Relaxed point defects in TaKN2 (I-42d)

Each is one defect in a periodic cell, named by the atoms that it adds and removes. Nearby atoms may have rearranged, and its site needn't be the most stable one. Unless it was free, the lattice is the bulk crystal's, which may come from another functional.

One interstitial He atom (HeK16N32Ta16), relaxed in r2SCAN with the lattice free:
65
Lattice="-11.6889 -0.0006 0.0136 -0.0006 -11.6622 -0.0004 5.8347 5.8317 8.6408" pbc="T T T"
K -8.767 -8.747 0.034
Ta -5.841 -5.861 0.031
K -8.773 -2.977 0.047
Ta -0.061 -5.798 0.154
N 0.524 -10.066 0.851
N -6.378 -1.512 0.918
N -5.138 -10.218 0.953
N -6.49 -7.316 1.122
N -5.136 -4.438 1.136
N -0.705 -1.401 1.053
N 0.617 -4.32 1.194
N -0.766 -7.202 1.29
K -8.654 -0.077 1.761
Ta -5.838 -8.836 2.12
Ta -5.805 -2.911 2.116
K -2.929 -0.025 2.149
Ta -0.067 -8.774 2.164
K -8.785 -5.844 2.23
Ta -0.014 -2.799 2.204
K -2.971 -5.836 2.33
N -7.349 -3.461 3.127
He 1.322 0.575 3.143
N -7.324 2.11 3.138
N 1.461 -8.201 3.187
N 1.462 -2.099 3.236
N -4.396 -8.224 3.251
N -4.393 -2.229 3.254
N -1.452 2.127 3.301
N -1.429 -3.437 3.356
K -5.858 -5.839 4.17
K -0.031 -5.849 4.209
Ta -8.769 -2.838 4.281
K -5.876 -0.036 4.346
Ta -8.736 2.847 4.255
Ta -2.934 2.812 4.347
Ta -2.979 -2.925 4.377
K -0.154 -0.083 4.759
N -8.058 -7.272 5.192
N 2.256 -4.377 5.228
N -3.641 -4.485 5.307
N -2.284 -7.355 5.384
N 3.61 -1.476 5.463
N -3.627 1.399 5.479
N 2.33 1.504 5.487
N -2.417 -1.562 5.622
Ta 2.932 -5.846 6.286
Ta -2.944 -5.885 6.448
K -0.005 -2.99 6.439
K 0 2.905 6.449
Ta 2.923 -0.006 6.524
K -5.877 2.903 6.488
K -5.817 -2.907 6.554
Ta -3.006 -0.028 6.626
N 1.461 -6.497 7.356
N 4.389 -5.224 7.376
N -1.479 -5.192 7.506
N 1.395 -0.678 7.51
N -4.356 -6.521 7.604
N -1.484 0.645 7.618
N 4.337 0.65 7.667
N -4.432 -0.64 7.774
Ta 0.049 -5.845 8.501
Ta -5.888 -5.818 8.564
K 2.946 -2.937 8.565
K 2.897 2.935 8.589
